Relaxed structures from a DFT study of H2O adsorbed on bare anatase TiO2(001)

They can include metastable forms and reference structures, such as a clean host or a free molecule. Learned potentials proposed many of the starting structures, and made any amorphous part.

A slab (H2O73Ti36), relaxed in r2SCAN+rVV10 with the first 54 atoms held:
111
Lattice="11.3252 0 0 0 11.3252 0 0 0 25" pbc="T T F"
O 3.769 2.027 5
O 7.544 2.027 5
O 11.319 2.027 5
O 3.769 5.802 5
O 7.544 5.802 5
O 11.319 5.802 5
O 3.769 9.577 5
O 7.544 9.577 5
O 11.319 9.577 5
Ti 3.769 3.681 5.552
Ti 7.544 3.681 5.552
Ti 11.319 3.681 5.552
Ti 3.769 7.456 5.552
Ti 7.544 7.456 5.552
Ti 11.319 7.456 5.552
Ti 3.769 11.231 5.552
Ti 7.544 11.231 5.552
Ti 11.319 11.231 5.552
O 1.882 0.134 5.915
O 5.657 0.134 5.915
O 9.432 0.134 5.915
O 1.882 3.909 5.915
O 5.657 3.909 5.915
O 9.432 3.909 5.915
O 1.882 7.684 5.915
O 5.657 7.684 5.915
O 9.432 7.684 5.915
O 3.769 3.637 7.476
O 7.544 3.637 7.476
O 11.319 3.637 7.476
O 3.769 7.412 7.476
O 7.544 7.412 7.476
O 11.319 7.412 7.476
O 3.769 11.187 7.476
O 7.544 11.187 7.476
O 11.319 11.187 7.476
Ti 1.881 3.761 7.87
Ti 5.657 3.761 7.87
Ti 9.432 3.761 7.87
Ti 1.881 7.536 7.87
Ti 5.657 7.536 7.87
Ti 9.432 7.536 7.87
Ti 1.881 11.311 7.87
Ti 5.657 11.311 7.87
Ti 9.432 11.311 7.87
O 1.881 1.839 8.29
O 5.657 1.839 8.29
O 9.432 1.839 8.29
O 1.881 5.614 8.29
O 5.657 5.614 8.29
O 9.432 5.614 8.29
O 1.881 9.389 8.29
O 5.657 9.389 8.29
O 9.432 9.389 8.29
O 1.817 3.729 9.872
O 5.656 3.725 9.86
O 9.497 3.728 9.873
O 1.888 7.506 9.852
O 5.656 7.497 9.86
O 9.423 7.505 9.852
O 1.91 11.276 9.851
O 5.655 11.284 9.859
O 9.403 11.275 9.851
Ti 1.908 9.411 10.249
Ti 9.402 9.411 10.249
Ti 1.84 1.864 10.279
Ti 5.655 1.878 10.291
Ti 9.475 1.863 10.282
Ti 1.843 5.638 10.289
Ti 5.656 5.647 10.287
Ti 9.471 5.637 10.289
Ti 5.655 9.427 10.267
O 11.318 9.353 10.628
O 11.32 1.681 10.674
O 3.752 1.779 10.685
O 7.56 1.778 10.684
O 3.761 5.513 10.678
O 7.553 5.511 10.678
O 11.319 5.66 10.715
O 3.779 9.298 10.659
O 7.532 9.298 10.658
O 5.656 1.992 12.244
O 1.871 5.834 12.238
O 5.657 5.774 12.247
O 9.442 5.833 12.239
O 1.883 9.542 12.2
O 9.427 9.536 12.199
O 5.655 9.579 12.227
O 1.827 1.944 12.253
O 9.486 1.933 12.255
Ti 11.318 9.454 12.519
Ti 3.752 1.784 12.593
Ti 7.561 1.781 12.59
Ti 3.756 5.554 12.587
Ti 7.558 5.551 12.586
Ti 3.776 9.346 12.591
Ti 7.535 9.344 12.591
Ti 0 1.519 12.723
Ti 11.319 6.086 12.726
O 3.754 0.123 13.143
O 7.557 0.121 13.146
O 3.734 3.886 13.115
O 7.581 3.883 13.116
O 3.777 7.699 13.142
O 7.534 7.696 13.142
O 11.318 7.818 13.284
O 11.308 11.178 13.271
O 11.323 5.086 14.168
O 0.019 2.493 14.309
H 0.009 4.099 14.304
H 11.057 2.082 15.129

A slab (H2O73Ti36), relaxed in r2SCAN+rVV10 with the first 54 atoms held:
111
Lattice="11.3252 0 0 0 11.3252 0 0 0 25" pbc="T T F"
O 3.769 2.027 5
O 7.544 2.027 5
O 11.319 2.027 5
O 3.769 5.802 5
O 7.544 5.802 5
O 11.319 5.802 5
O 3.769 9.577 5
O 7.544 9.577 5
O 11.319 9.577 5
Ti 3.769 3.681 5.552
Ti 7.544 3.681 5.552
Ti 11.319 3.681 5.552
Ti 3.769 7.456 5.552
Ti 7.544 7.456 5.552
Ti 11.319 7.456 5.552
Ti 3.769 11.231 5.552
Ti 7.544 11.231 5.552
Ti 11.319 11.231 5.552
O 1.882 0.134 5.915
O 5.657 0.134 5.915
O 9.432 0.134 5.915
O 1.882 3.909 5.915
O 5.657 3.909 5.915
O 9.432 3.909 5.915
O 1.882 7.684 5.915
O 5.657 7.684 5.915
O 9.432 7.684 5.915
O 3.769 3.637 7.476
O 7.544 3.637 7.476
O 11.319 3.637 7.476
O 3.769 7.412 7.476
O 7.544 7.412 7.476
O 11.319 7.412 7.476
O 3.769 11.187 7.476
O 7.544 11.187 7.476
O 11.319 11.187 7.476
Ti 1.881 3.761 7.87
Ti 5.657 3.761 7.87
Ti 9.432 3.761 7.87
Ti 1.881 7.536 7.87
Ti 5.657 7.536 7.87
Ti 9.432 7.536 7.87
Ti 1.881 11.311 7.87
Ti 5.657 11.311 7.87
Ti 9.432 11.311 7.87
O 1.881 1.839 8.29
O 5.657 1.839 8.29
O 9.432 1.839 8.29
O 1.881 5.614 8.29
O 5.657 5.614 8.29
O 9.432 5.614 8.29
O 1.881 9.389 8.29
O 5.657 9.389 8.29
O 9.432 9.389 8.29
O 1.818 3.729 9.872
O 5.656 3.725 9.86
O 9.497 3.728 9.873
O 1.889 7.506 9.852
O 5.657 7.497 9.86
O 9.423 7.505 9.852
O 1.911 11.276 9.851
O 5.655 11.284 9.859
O 9.403 11.275 9.851
Ti 1.908 9.411 10.249
Ti 9.403 9.41 10.249
Ti 1.841 1.864 10.279
Ti 5.656 1.878 10.291
Ti 9.475 1.863 10.282
Ti 1.843 5.638 10.289
Ti 5.657 5.647 10.287
Ti 9.472 5.637 10.289
Ti 5.656 9.427 10.267
O 11.319 9.354 10.628
O 11.321 1.681 10.674
O 3.753 1.779 10.685
O 7.561 1.778 10.684
O 3.761 5.513 10.678
O 7.553 5.511 10.678
O 11.32 5.66 10.715
O 3.779 9.298 10.659
O 7.532 9.298 10.658
O 5.657 1.992 12.244
O 1.872 5.835 12.238
O 5.658 5.774 12.247
O 9.442 5.832 12.24
O 1.883 9.542 12.2
O 9.427 9.536 12.198
O 5.656 9.579 12.227
O 1.828 1.945 12.253
O 9.487 1.933 12.255
Ti 11.318 9.455 12.519
Ti 3.753 1.784 12.593
Ti 7.562 1.781 12.59
Ti 3.757 5.554 12.587
Ti 7.558 5.551 12.586
Ti 3.776 9.346 12.591
Ti 7.535 9.344 12.591
Ti 0.001 1.519 12.722
Ti 11.32 6.087 12.727
O 3.755 0.123 13.142
O 7.558 0.122 13.146
O 3.735 3.886 13.114
O 7.582 3.882 13.116
O 3.777 7.699 13.142
O 7.535 7.696 13.141
O 11.319 7.818 13.284
O 11.307 11.178 13.271
O 0.001 5.087 14.169
O 0.022 2.496 14.307
H 0.016 4.101 14.303
H 11.043 2.092 15.125

A slab (H2O73Ti36), relaxed in r2SCAN+rVV10 with the first 54 atoms held:
111
Lattice="11.3252 0 0 0 11.3252 0 0 0 25" pbc="T T F"
O 3.769 2.027 5
O 7.544 2.027 5
O 11.319 2.027 5
O 3.769 5.802 5
O 7.544 5.802 5
O 11.319 5.802 5
O 3.769 9.577 5
O 7.544 9.577 5
O 11.319 9.577 5
Ti 3.769 3.681 5.552
Ti 7.544 3.681 5.552
Ti 11.319 3.681 5.552
Ti 3.769 7.456 5.552
Ti 7.544 7.456 5.552
Ti 11.319 7.456 5.552
Ti 3.769 11.231 5.552
Ti 7.544 11.231 5.552
Ti 11.319 11.231 5.552
O 1.882 0.134 5.915
O 5.657 0.134 5.915
O 9.432 0.134 5.915
O 1.882 3.909 5.915
O 5.657 3.909 5.915
O 9.432 3.909 5.915
O 1.882 7.684 5.915
O 5.657 7.684 5.915
O 9.432 7.684 5.915
O 3.769 3.637 7.476
O 7.544 3.637 7.476
O 11.319 3.637 7.476
O 3.769 7.412 7.476
O 7.544 7.412 7.476
O 11.319 7.412 7.476
O 3.769 11.187 7.476
O 7.544 11.187 7.476
O 11.319 11.187 7.476
Ti 1.881 3.761 7.87
Ti 5.657 3.761 7.87
Ti 9.432 3.761 7.87
Ti 1.881 7.536 7.87
Ti 5.657 7.536 7.87
Ti 9.432 7.536 7.87
Ti 1.881 11.311 7.87
Ti 5.657 11.311 7.87
Ti 9.432 11.311 7.87
O 1.881 1.839 8.29
O 5.657 1.839 8.29
O 9.432 1.839 8.29
O 1.881 5.614 8.29
O 5.657 5.614 8.29
O 9.432 5.614 8.29
O 1.881 9.389 8.29
O 5.657 9.389 8.29
O 9.432 9.389 8.29
O 1.946 3.728 9.873
O 5.592 3.729 9.872
O 9.431 3.725 9.859
O 1.872 7.505 9.852
O 5.663 7.506 9.852
O 9.431 7.497 9.86
O 1.852 11.275 9.851
O 5.685 11.276 9.851
O 9.43 11.284 9.859
Ti 1.852 9.411 10.249
Ti 5.683 9.412 10.249
Ti 1.924 1.863 10.282
Ti 5.614 1.865 10.279
Ti 9.43 1.878 10.291
Ti 1.92 5.637 10.289
Ti 5.617 5.638 10.289
Ti 9.431 5.647 10.287
Ti 9.43 9.427 10.268
O 3.768 9.353 10.628
O 3.77 1.681 10.674
O 0.01 1.778 10.684
O 7.527 1.779 10.685
O 0.002 5.511 10.678
O 7.535 5.513 10.678
O 3.769 5.66 10.715
O 7.553 9.298 10.659
O 11.306 9.299 10.658
O 9.431 1.992 12.244
O 1.891 5.832 12.239
O 5.646 5.835 12.238
O 9.432 5.774 12.247
O 1.876 9.536 12.199
O 5.658 9.542 12.2
O 9.43 9.579 12.227
O 1.936 1.933 12.255
O 5.602 1.945 12.253
Ti 3.767 9.454 12.519
Ti 0.011 1.781 12.59
Ti 7.527 1.784 12.594
Ti 0.007 5.551 12.586
Ti 7.531 5.554 12.587
Ti 7.551 9.346 12.591
Ti 11.309 9.344 12.591
Ti 3.775 1.519 12.722
Ti 3.769 6.087 12.726
O 0.007 0.122 13.146
O 7.529 0.123 13.142
O 0.031 3.882 13.116
O 7.509 3.886 13.114
O 7.552 7.699 13.142
O 11.309 7.696 13.141
O 3.768 7.818 13.284
O 3.757 11.178 13.27
O 3.774 5.086 14.168
O 3.794 2.494 14.308
H 3.787 4.099 14.303
H 3.488 2.089 15.124

A slab (H2O73Ti36), relaxed in r2SCAN+rVV10 with the first 54 atoms held:
111
Lattice="11.3252 0 0 0 11.3252 0 0 0 25" pbc="T T F"
O 3.769 2.027 5
O 7.544 2.027 5
O 11.319 2.027 5
O 3.769 5.802 5
O 7.544 5.802 5
O 11.319 5.802 5
O 3.769 9.577 5
O 7.544 9.577 5
O 11.319 9.577 5
Ti 3.769 3.681 5.552
Ti 7.544 3.681 5.552
Ti 11.319 3.681 5.552
Ti 3.769 7.456 5.552
Ti 7.544 7.456 5.552
Ti 11.319 7.456 5.552
Ti 3.769 11.231 5.552
Ti 7.544 11.231 5.552
Ti 11.319 11.231 5.552
O 1.882 0.134 5.915
O 5.657 0.134 5.915
O 9.432 0.134 5.915
O 1.882 3.909 5.915
O 5.657 3.909 5.915
O 9.432 3.909 5.915
O 1.882 7.684 5.915
O 5.657 7.684 5.915
O 9.432 7.684 5.915
O 3.769 3.637 7.476
O 7.544 3.637 7.476
O 11.319 3.637 7.476
O 3.769 7.412 7.476
O 7.544 7.412 7.476
O 11.319 7.412 7.476
O 3.769 11.187 7.476
O 7.544 11.187 7.476
O 11.319 11.187 7.476
Ti 1.881 3.761 7.87
Ti 5.657 3.761 7.87
Ti 9.432 3.761 7.87
Ti 1.881 7.536 7.87
Ti 5.657 7.536 7.87
Ti 9.432 7.536 7.87
Ti 1.881 11.311 7.87
Ti 5.657 11.311 7.87
Ti 9.432 11.311 7.87
O 1.881 1.839 8.29
O 5.657 1.839 8.29
O 9.432 1.839 8.29
O 1.881 5.614 8.29
O 5.657 5.614 8.29
O 9.432 5.614 8.29
O 1.881 9.389 8.29
O 5.657 9.389 8.29
O 9.432 9.389 8.29
O 1.881 3.722 9.86
O 5.649 3.731 9.852
O 9.44 3.73 9.852
O 1.883 7.509 9.859
O 5.627 7.501 9.851
O 9.46 7.5 9.851
O 1.882 11.275 9.859
O 5.72 11.279 9.872
O 9.366 11.278 9.873
Ti 5.63 5.636 10.249
Ti 9.461 5.635 10.249
Ti 1.881 1.872 10.287
Ti 5.695 1.863 10.289
Ti 9.392 1.861 10.289
Ti 1.883 5.652 10.267
Ti 1.882 9.428 10.291
Ti 5.697 9.414 10.279
Ti 9.388 9.413 10.282
O 7.545 5.578 10.628
O 3.777 1.738 10.678
O 11.31 1.735 10.678
O 7.544 1.885 10.715
O 0.006 5.524 10.658
O 3.759 5.523 10.659
O 7.542 9.232 10.674
O 3.786 9.329 10.685
O 11.303 9.328 10.684
O 1.88 1.999 12.247
O 5.666 2.059 12.238
O 9.421 2.058 12.239
O 1.882 5.804 12.226
O 5.655 5.767 12.2
O 9.436 5.761 12.199
O 1.881 9.542 12.244
O 5.71 9.495 12.253
O 9.377 9.482 12.255
Ti 7.545 5.679 12.519
Ti 3.782 1.779 12.587
Ti 11.305 1.776 12.586
Ti 0.003 5.569 12.591
Ti 3.762 5.571 12.591
Ti 3.785 9.334 12.594
Ti 11.302 9.331 12.59
Ti 7.543 2.312 12.727
Ti 7.537 9.069 12.721
O 3.803 0.111 13.114
O 11.281 0.107 13.116
O 0.004 3.921 13.141
O 3.761 3.924 13.142
O 3.783 7.673 13.142
O 11.306 7.672 13.147
O 7.544 4.043 13.285
O 7.556 7.403 13.27
O 7.539 1.311 14.167
H 7.524 0.324 14.301
O 7.516 10.048 14.306
H 7.834 9.645 15.119

A slab (H2O73Ti36), relaxed in r2SCAN+rVV10 with the first 54 atoms held:
111
Lattice="11.3252 0 0 0 11.3252 0 0 0 25" pbc="T T F"
O 3.769 2.027 5
O 7.544 2.027 5
O 11.319 2.027 5
O 3.769 5.802 5
O 7.544 5.802 5
O 11.319 5.802 5
O 3.769 9.577 5
O 7.544 9.577 5
O 11.319 9.577 5
Ti 3.769 3.681 5.552
Ti 7.544 3.681 5.552
Ti 11.319 3.681 5.552
Ti 3.769 7.456 5.552
Ti 7.544 7.456 5.552
Ti 11.319 7.456 5.552
Ti 3.769 11.231 5.552
Ti 7.544 11.231 5.552
Ti 11.319 11.231 5.552
O 1.882 0.134 5.915
O 5.657 0.134 5.915
O 9.432 0.134 5.915
O 1.882 3.909 5.915
O 5.657 3.909 5.915
O 9.432 3.909 5.915
O 1.882 7.684 5.915
O 5.657 7.684 5.915
O 9.432 7.684 5.915
O 3.769 3.637 7.476
O 7.544 3.637 7.476
O 11.319 3.637 7.476
O 3.769 7.412 7.476
O 7.544 7.412 7.476
O 11.319 7.412 7.476
O 3.769 11.187 7.476
O 7.544 11.187 7.476
O 11.319 11.187 7.476
Ti 1.881 3.761 7.87
Ti 5.657 3.761 7.87
Ti 9.432 3.761 7.87
Ti 1.881 7.536 7.87
Ti 5.657 7.536 7.87
Ti 9.432 7.536 7.87
Ti 1.881 11.311 7.87
Ti 5.657 11.311 7.87
Ti 9.432 11.311 7.87
O 1.881 1.839 8.29
O 5.657 1.839 8.29
O 9.432 1.839 8.29
O 1.881 5.614 8.29
O 5.657 5.614 8.29
O 9.432 5.614 8.29
O 1.881 9.389 8.29
O 5.657 9.389 8.29
O 9.432 9.389 8.29
O 1.817 3.728 9.873
O 5.657 3.725 9.86
O 9.496 3.729 9.872
O 1.89 7.505 9.852
O 5.657 7.497 9.86
O 9.425 7.506 9.852
O 1.91 11.275 9.851
O 5.658 11.284 9.859
O 9.403 11.276 9.851
Ti 1.911 9.41 10.249
Ti 9.405 9.411 10.249
Ti 1.839 1.863 10.282
Ti 5.658 1.878 10.291
Ti 9.474 1.864 10.279
Ti 1.842 5.637 10.289
Ti 5.657 5.647 10.287
Ti 9.471 5.638 10.289
Ti 5.658 9.427 10.267
O 11.32 9.353 10.628
O 11.318 1.681 10.674
O 3.753 1.778 10.684
O 7.561 1.779 10.686
O 3.761 5.511 10.678
O 7.552 5.513 10.678
O 11.319 5.66 10.715
O 3.781 9.299 10.658
O 7.535 9.298 10.659
O 5.657 1.992 12.244
O 1.871 5.833 12.239
O 5.656 5.774 12.247
O 9.442 5.834 12.238
O 1.887 9.536 12.199
O 9.43 9.542 12.2
O 5.658 9.579 12.226
O 1.827 1.933 12.255
O 9.486 1.945 12.253
Ti 11.321 9.454 12.519
Ti 3.752 1.781 12.59
Ti 7.561 1.784 12.594
Ti 3.755 5.551 12.586
Ti 7.557 5.554 12.587
Ti 3.779 9.344 12.591
Ti 7.537 9.346 12.591
Ti 11.313 1.519 12.723
Ti 11.319 6.087 12.726
O 3.756 0.122 13.146
O 7.559 0.123 13.143
O 3.732 3.882 13.116
O 7.579 3.886 13.115
O 3.779 7.697 13.142
O 7.537 7.699 13.142
O 11.32 7.818 13.284
O 0.006 11.178 13.271
O 11.315 5.086 14.168
O 11.295 2.494 14.308
H 11.303 4.1 14.304
H 0.259 2.085 15.129
